Relaxed surfaces of YAlO3 (Pnma)

Miller indices refer to the conventional cell with roughly a = 5.3 Å, b = 7.4 Å, c = 5.2 Å. A slab's termination, or an adsorbate's site, needn't be the most stable one. Unless it was free, the lattice is the bulk crystal's, which may come from another functional.

A (121) slab with OH added as an adsorbate (12 Al, 1 H, 37 O and 12 Y atoms, net moment 1 μB), relaxed in r2SCAN with the first 35 atoms held:
62
Lattice="7.4297 0 0 -0.2067 10.4683 0 0 0 22.8248" pbc="T T F"
O 5.475 2.943 6.583
O 1.69 4.8 6.614
O 5.593 8.182 6.63
O 1.636 10.037 6.614
O 3.69 6.393 7.185
Y 3.691 4.022 7.323
O 3.852 0.918 7.542
Y 7.319 3.925 7.456
Y 3.743 9.108 7.507
Al 1.953 1.049 7.615
Al 5.612 1.458 7.625
O 0.134 1.644 7.586
Al 1.898 6.306 7.629
Y 0.009 8.978 7.585
Al 5.46 6.693 7.654
O -0.041 6.51 7.774
O 5.376 4.98 8.506
O 1.991 8.006 8.458
O 5.772 10.245 8.495
O 2.33 2.726 8.572
O 1.729 0.189 9.207
O 5.432 2.319 9.224
O 2.086 5.43 9.207
O 5.174 7.634 9.16
O 0.052 3.829 9.747
Y -0.002 1.403 9.984
Y 3.622 1.335 10.111
O -0.041 8.699 10.147
Al 1.909 3.882 10.162
Al 5.624 3.882 10.162
Y 0.196 6.429 10.213
Al 1.806 9.116 10.162
Al 5.521 9.116 10.162
O 3.653 9.534 10.177
Y 3.82 6.361 10.341
O 3.762 3.952 10.628
O 1.735 2.296 11.087
O 5.824 5.5 11.086
O 2.112 7.567 11.137
O 6.051 0.125 11.217
O 5.928 2.817 11.768
O 1.368 5.024 11.791
O 5.276 8.007 11.813
O 1.649 10.103 11.922
O 3.82 1.2 12.436
Al 1.846 6.589 12.645
Al 1.958 1.434 12.657
O 3.692 6.091 12.717
Al 5.735 6.374 12.675
Y 3.654 9.27 12.668
Y 7.119 9.296 12.681
Al 5.725 1.193 12.829
O 0.044 7.061 12.801
Y 4.069 3.781 13.009
O 0.198 1.226 13.078
Y 0.074 3.607 13.186
O 2.16 2.92 13.704
O 5.363 10.059 13.731
O 5.895 5.006 13.751
O 2.439 7.749 13.898
O 5.507 2.396 14.237
H 5.391 1.957 15.081

A (121) slab with OH added as an adsorbate (12 Al, 1 H, 37 O and 12 Y atoms, net moment 1 μB), relaxed in r2SCAN with the first 35 atoms held:
62
Lattice="7.4297 0 0 -0.2067 10.4683 0 0 0 22.8248" pbc="T T F"
O 5.475 2.943 6.583
O 1.69 4.8 6.614
O 5.593 8.182 6.63
O 1.636 10.037 6.614
O 3.69 6.393 7.185
Y 3.691 4.022 7.323
O 3.852 0.918 7.542
Y 7.319 3.925 7.456
Y 3.743 9.108 7.507
Al 1.953 1.049 7.615
Al 5.612 1.458 7.625
O 0.134 1.644 7.586
Al 1.898 6.306 7.629
Y 0.009 8.978 7.585
Al 5.46 6.693 7.654
O -0.041 6.51 7.774
O 5.376 4.98 8.506
O 1.991 8.006 8.458
O 5.772 10.245 8.495
O 2.33 2.726 8.572
O 1.729 0.189 9.207
O 5.432 2.319 9.224
O 2.086 5.43 9.207
O 5.174 7.634 9.16
O 0.052 3.829 9.747
Y -0.002 1.403 9.984
Y 3.622 1.335 10.111
O -0.041 8.699 10.147
Al 1.909 3.882 10.162
Al 5.624 3.882 10.162
Y 0.196 6.429 10.213
Al 1.806 9.116 10.162
Al 5.521 9.116 10.162
O 3.653 9.534 10.177
Y 3.82 6.361 10.341
O 3.769 3.927 10.588
O 1.743 2.294 11.098
O 5.811 5.467 11.065
O 6.09 0.123 11.175
O 2.095 7.59 11.213
O 1.486 4.981 11.706
O 5.269 8.038 11.782
O 5.888 2.818 11.866
O 1.62 10.17 11.883
O 3.879 1.183 12.46
Y 3.669 9.289 12.646
Al 5.795 1.129 12.656
Al 1.929 1.412 12.668
O 3.744 6.15 12.676
Al 5.65 6.299 12.668
O -0.066 6.934 12.665
Y 7.189 9.159 12.709
Al 1.827 6.516 12.813
Y 3.926 3.885 12.909
O 0.141 1.332 13.135
Y 0.246 3.781 13.179
O 2.222 2.811 13.724
O 1.962 8.212 13.684
O 5.418 10.079 13.684
O 5.795 4.864 13.755
O 1.569 5.449 14.274
H 1.332 5.861 15.106

A (121) slab (12 Al, 36 O and 12 Y atoms), relaxed in r2SCAN with the first 35 atoms held:
60
Lattice="7.4297 0 0 -0.2067 10.4683 0 0 0 22.8248" pbc="T T F"
O 5.475 2.943 6.583
O 1.69 4.8 6.614
O 5.593 8.182 6.63
O 1.636 10.037 6.614
O 3.69 6.393 7.185
Y 3.691 4.022 7.323
O 3.852 0.918 7.542
Y 7.319 3.925 7.456
Y 3.743 9.108 7.507
Al 1.953 1.049 7.615
Al 5.612 1.458 7.625
O 0.134 1.644 7.586
Al 1.898 6.306 7.629
Y 0.009 8.978 7.585
Al 5.46 6.693 7.654
O -0.041 6.51 7.774
O 5.376 4.98 8.506
O 1.991 8.006 8.458
O 5.772 10.245 8.495
O 2.33 2.726 8.572
O 1.729 0.189 9.207
O 5.432 2.319 9.224
O 2.086 5.43 9.207
O 5.174 7.634 9.16
O 0.052 3.829 9.747
Y -0.002 1.403 9.984
Y 3.622 1.335 10.111
O -0.041 8.699 10.147
Al 1.909 3.882 10.162
Al 5.624 3.882 10.162
Y 0.196 6.429 10.213
Al 1.806 9.116 10.162
Al 5.521 9.116 10.162
O 3.653 9.534 10.177
Y 3.82 6.361 10.341
O 3.766 3.935 10.577
O 1.734 2.333 11.115
O 5.818 5.446 11.099
O 2.089 7.576 11.118
O 6.072 0.131 11.164
O 5.871 2.785 11.818
O 1.487 5.039 11.753
O 5.272 7.989 11.83
O 1.623 10.227 11.867
O 3.859 1.255 12.553
Al 5.787 1.071 12.67
Al 1.921 1.459 12.694
O 3.685 6.122 12.736
Al 5.638 6.307 12.699
Al 1.863 6.717 12.711
Y 3.602 9.253 12.744
O -0.032 6.845 12.785
Y -0.131 9.125 12.82
Y 3.93 3.84 12.869
Y 0.126 3.742 13.002
O 0.13 1.371 13.135
O 2.126 2.966 13.709
O 5.772 4.821 13.741
O 1.975 8.196 13.713
O 5.452 10.051 13.695

A (121) slab (12 Al, 36 O and 12 Y atoms), relaxed in HSE06+D4 with the first 35 atoms held:
60
Lattice="7.4297 0 0 -0.2067 10.4683 0 0 0 22.8248" pbc="T T F"
O 5.475 2.943 6.583
O 1.69 4.8 6.614
O 5.593 8.182 6.63
O 1.636 10.037 6.614
O 3.69 6.393 7.185
Y 3.691 4.022 7.323
O 3.852 0.918 7.542
Y 7.319 3.925 7.456
Y 3.743 9.108 7.507
Al 1.953 1.049 7.615
Al 5.612 1.458 7.625
O 0.134 1.644 7.586
Al 1.898 6.306 7.629
Y 0.009 8.978 7.585
Al 5.46 6.693 7.654
O -0.041 6.51 7.774
O 5.376 4.98 8.506
O 1.991 8.006 8.458
O 5.772 10.245 8.495
O 2.33 2.726 8.572
O 1.729 0.189 9.207
O 5.432 2.319 9.224
O 2.086 5.43 9.207
O 5.174 7.634 9.16
O 0.052 3.829 9.747
Y -0.002 1.403 9.984
Y 3.622 1.335 10.111
O -0.041 8.699 10.147
Al 1.909 3.882 10.162
Al 5.624 3.882 10.162
Y 0.196 6.429 10.213
Al 1.806 9.116 10.162
Al 5.521 9.116 10.162
O 3.653 9.534 10.177
Y 3.82 6.361 10.341
O 3.764 3.936 10.581
O 6.086 0.129 11.149
O 1.732 2.328 11.096
O 5.816 5.452 11.077
O 2.093 7.57 11.096
O 1.475 5.04 11.744
O 5.866 2.787 11.809
O 5.258 7.989 11.819
O 1.621 10.223 11.858
O 3.86 1.247 12.513
Al 5.79 1.069 12.643
Al 1.923 1.459 12.667
O 3.686 6.104 12.706
Al 5.642 6.306 12.668
Al 1.868 6.717 12.68
O -0.035 6.866 12.735
Y 3.602 9.261 12.711
Y 3.938 3.842 12.844
Y -0.137 9.122 12.774
Y 0.131 3.729 12.968
O 0.13 1.382 13.102
O 2.135 2.964 13.671
O 5.789 4.823 13.703
O 1.987 8.189 13.676
O 5.451 10.053 13.658

A (121) slab with OH added as an adsorbate (12 Al, 1 H, 37 O and 12 Y atoms, net moment 1 μB), relaxed in HSE06+D4 with the first 35 atoms held:
62
Lattice="7.4297 0 0 -0.2067 10.4683 0 0 0 22.8248" pbc="T T F"
O 5.475 2.943 6.583
O 1.69 4.8 6.614
O 5.593 8.182 6.63
O 1.636 10.037 6.614
O 3.69 6.393 7.185
Y 3.691 4.022 7.323
O 3.852 0.918 7.542
Y 7.319 3.925 7.456
Y 3.743 9.108 7.507
Al 1.953 1.049 7.615
Al 5.612 1.458 7.625
O 0.134 1.644 7.586
Al 1.898 6.306 7.629
Y 0.009 8.978 7.585
Al 5.46 6.693 7.654
O -0.041 6.51 7.774
O 5.376 4.98 8.506
O 1.991 8.006 8.458
O 5.772 10.245 8.495
O 2.33 2.726 8.572
O 1.729 0.189 9.207
O 5.432 2.319 9.224
O 2.086 5.43 9.207
O 5.174 7.634 9.16
O 0.052 3.829 9.747
Y -0.002 1.403 9.984
Y 3.622 1.335 10.111
O -0.041 8.699 10.147
Al 1.909 3.882 10.162
Al 5.624 3.882 10.162
Y 0.196 6.429 10.213
Al 1.806 9.116 10.162
Al 5.521 9.116 10.162
O 3.653 9.534 10.177
Y 3.82 6.361 10.341
O 3.76 3.952 10.627
O 1.736 2.289 11.066
O 5.826 5.507 11.064
O 2.119 7.566 11.122
O 6.052 0.127 11.199
O 5.92 2.821 11.749
O 1.359 5.025 11.776
O 5.274 8.011 11.801
O 1.651 10.093 11.924
O 3.817 1.19 12.403
Al 1.958 1.434 12.631
Al 5.739 6.375 12.646
Al 1.854 6.583 12.615
Y 3.661 9.283 12.632
Y 7.111 9.302 12.64
O 3.692 6.077 12.685
Al 5.723 1.195 12.799
O 0.05 7.074 12.763
O 0.194 1.232 13.03
Y 4.072 3.793 12.973
Y 0.076 3.603 13.138
O 2.16 2.922 13.661
O 5.912 5.005 13.711
O 5.364 10.063 13.693
O 2.459 7.738 13.881
O 5.501 2.398 14.199
H 5.386 1.97 15.046
